Relaxed crystal structures

MoIr2 (Cmcm), relaxed in r2SCAN:
{"group": "Cmcm", "cell": {"a": 2.76, "b": 14.374, "c": 4.388}, "sites": [["Mo", "4c", 0, 0.1114, 0.25], ["Ir", "4c", 0, 0.444, 0.25], ["Ir", "4c", 0, 0.7765, 0.25]]}

MoRh2 (Cmcm), relaxed in r2SCAN:
{"group": "Cmcm", "cell": {"a": 2.742, "b": 14.216, "c": 4.363}, "sites": [["Mo", "4c", 0, 0.112, 0.25], ["Rh", "4c", 0, 0.4445, 0.25], ["Rh", "4c", 0, 0.7763, 0.25]]}

MoIr2 (Cmcm), relaxed in r2SCAN:
{"group": "Cmcm", "cell": {"a": 16.485, "b": 9.601, "c": 4.395}, "sites": [["Mo", "4c", 0, 0.1653, 0.25], ["Mo", "4c", 0, 0.6651, 0.25], ["Mo", "8g", 0.3345, 0.6675, 0.25], ["Ir", "8g", 0.3328, 0.1661, 0.25], ["Ir", "8g", 0.0846, 0.4168, 0.25], ["Ir", "8g", 0.2501, 0.4181, 0.25], ["Ir", "8g", 0.416, 0.4145, 0.25]]}

MoIr2 (P21/m), relaxed in r2SCAN:
{"group": "P2_1/m", "cell": {"a": 9.543, "b": 4.395, "c": 9.602, "beta": 120.3}, "sites": [["Mo", "2e", 0.1643, 0.25, 0.1651], ["Mo", "2e", 0.4974, 0.25, 0.3312], ["Mo", "2e", 0.8359, 0.25, 0.0022], ["Mo", "2e", 0.1669, 0.25, 0.6675], ["Ir", "2e", 0.5023, 0.25, 0.835], ["Ir", "2e", 0.8313, 0.25, 0.4996], ["Ir", "2e", 0.6654, 0.25, 0.6653], ["Ir", "2e", 0.0022, 0.25, 0.338], ["Ir", "2e", 0.3342, 0.25, -0.0006], ["Ir", "2e", 0.6651, 0.25, 0.1657], ["Ir", "2e", 0, 0.25, 0.8332], ["Ir", "2e", 0.3332, 0.25, 0.5025]]}

RuAl2 (P6222), relaxed in r2SCAN:
{"group": "P6_222", "cell": {"a": 4.653, "c": 6.609}, "sites": [["Ru", "3d", 0.5, 0, 0.5], ["Al", "6j", 0.1697, 0.3394, 0.5]]}

MoIr2 (C2/c), relaxed in r2SCAN:
{"group": "C2/c", "cell": {"a": 16.468, "b": 9.608, "c": 7.032, "beta": 141.31}, "sites": [["Mo", "4e", 0, 0.9178, 0.25], ["Mo", "4e", 0, 0.4171, 0.25], ["Mo", "8f", 0.3354, 0.4169, 0.2528], ["Ir", "8f", 0.332, 0.9155, 0.2482], ["Ir", "8f", 0.0831, 0.1667, 0.2481], ["Ir", "8f", 0.2493, 0.1661, 0.2498], ["Ir", "8f", 0.4178, 0.1658, 0.2527]]}
